Relaxed structures: R-3m CaCN2(01-12) on P42/nmc HfO2(100)

1 cell of CaCN2(01-12) on 1 of HfO2(100), with [2-1-10] along [010]; the film is strained by −2.8% and −4.2% in the plane and +5.5% along its normal. The learned potential PET-MAD placed the film on the substrate, for up to three pairs of terminations. DFT then relaxed up to 6 Å on each side of the interface, with the rest of the substrate held and the rest of the film rigid, and the same atoms of each slab alone.

The interface (7 C, 7 Ca, 11 Hf, 14 N and 22 O atoms), relaxed in r2SCAN+rVV10:
61
Lattice="3.5642 0 0 0 5.1523 0 0 0 53.76" pbc="T T F"
O 1.782 0.911 7.229
O 1.781 3.343 7.294
Hf 3.564 2.046 7.569
Hf 1.782 4.676 8.833
O 0.001 0.693 9.081
O 3.563 3.313 9.128
O 1.78 4.135 10.894
O 1.782 1.568 11.05
Hf 0.002 2.522 11.06
Hf 1.782 0 12.733
O 0 1.038 12.733
O 0 3.615 12.733
O 1.782 1.538 14.515
Hf 0 2.576 14.515
O 1.782 4.114 14.515
Hf 1.782 0 16.297
O 0 1.038 16.297
O 0 3.615 16.297
O 1.782 1.538 18.08
Hf 0 2.576 18.08
O 1.782 4.114 18.08
Hf 1.782 0 19.862
O 0 1.038 19.862
O 0 3.615 19.862
O 1.782 1.557 21.588
Hf 0 2.532 21.57
O 1.782 4.13 21.673
O 0 3.438 23.446
O 0 0.825 23.479
Hf 1.782 4.846 23.645
Hf 0 2.21 25.061
O 1.782 1.052 25.347
O 1.782 3.575 25.256
N 0 2.639 27.255
Ca 1.782 4.226 27.499
C 3.564 1.566 27.851
N 3.564 0.469 28.365
N 1.781 3.516 29.971
C 1.781 2.479 30.627
Ca 3.563 5.014 30.687
N 1.781 1.441 31.29
N 3.562 4.525 33.019
Ca 1.781 0.93 33.693
C 0 3.508 33.695
N 0.002 2.491 34.373
N 1.78 0.57 36.098
Ca 3.563 2.128 36.772
C 1.782 4.705 36.775
N 1.784 3.688 37.452
N 3.562 1.767 39.177
C 0 0.75 39.854
Ca 1.781 3.325 39.852
N 0.002 4.885 40.531
N 1.78 2.819 42.239
C 1.78 1.766 42.862
Ca 3.563 4.334 42.915
N 1.781 0.718 43.492
N 3.564 3.916 45.359
Ca 1.782 0.314 45.847
C 3.563 2.811 45.919
N 0 1.729 46.469

The strained slab of R-3m CaCN2(01-12) alone (7 C, 7 Ca and 14 N atoms), relaxed in r2SCAN+rVV10:
28
Lattice="3.5642 0 0 0 5.1523 0 0 0 33.6" pbc="T T F"
N 3.562 2.535 7.138
C 3.562 1.45 7.687
Ca 1.78 3.949 7.734
N 3.562 0.342 8.24
N 1.779 3.56 10.088
C 1.779 2.508 10.717
Ca 3.561 5.094 10.671
N 1.779 1.454 11.342
N 3.56 4.543 13.043
Ca 1.779 0.949 13.717
C 3.562 3.526 13.719
N 0 2.509 14.397
N 1.778 0.588 16.122
Ca 3.561 2.146 16.796
C 1.78 4.723 16.799
N 1.782 3.706 17.476
N 3.56 1.785 19.201
C 3.562 0.768 19.878
Ca 1.779 3.343 19.876
N 0 4.904 20.555
N 1.778 2.837 22.263
C 1.778 1.784 22.886
Ca 3.561 4.352 22.939
N 1.779 0.736 23.516
N 3.562 3.934 25.383
Ca 1.78 0.332 25.871
C 3.561 2.829 25.943
N 3.562 1.747 26.493
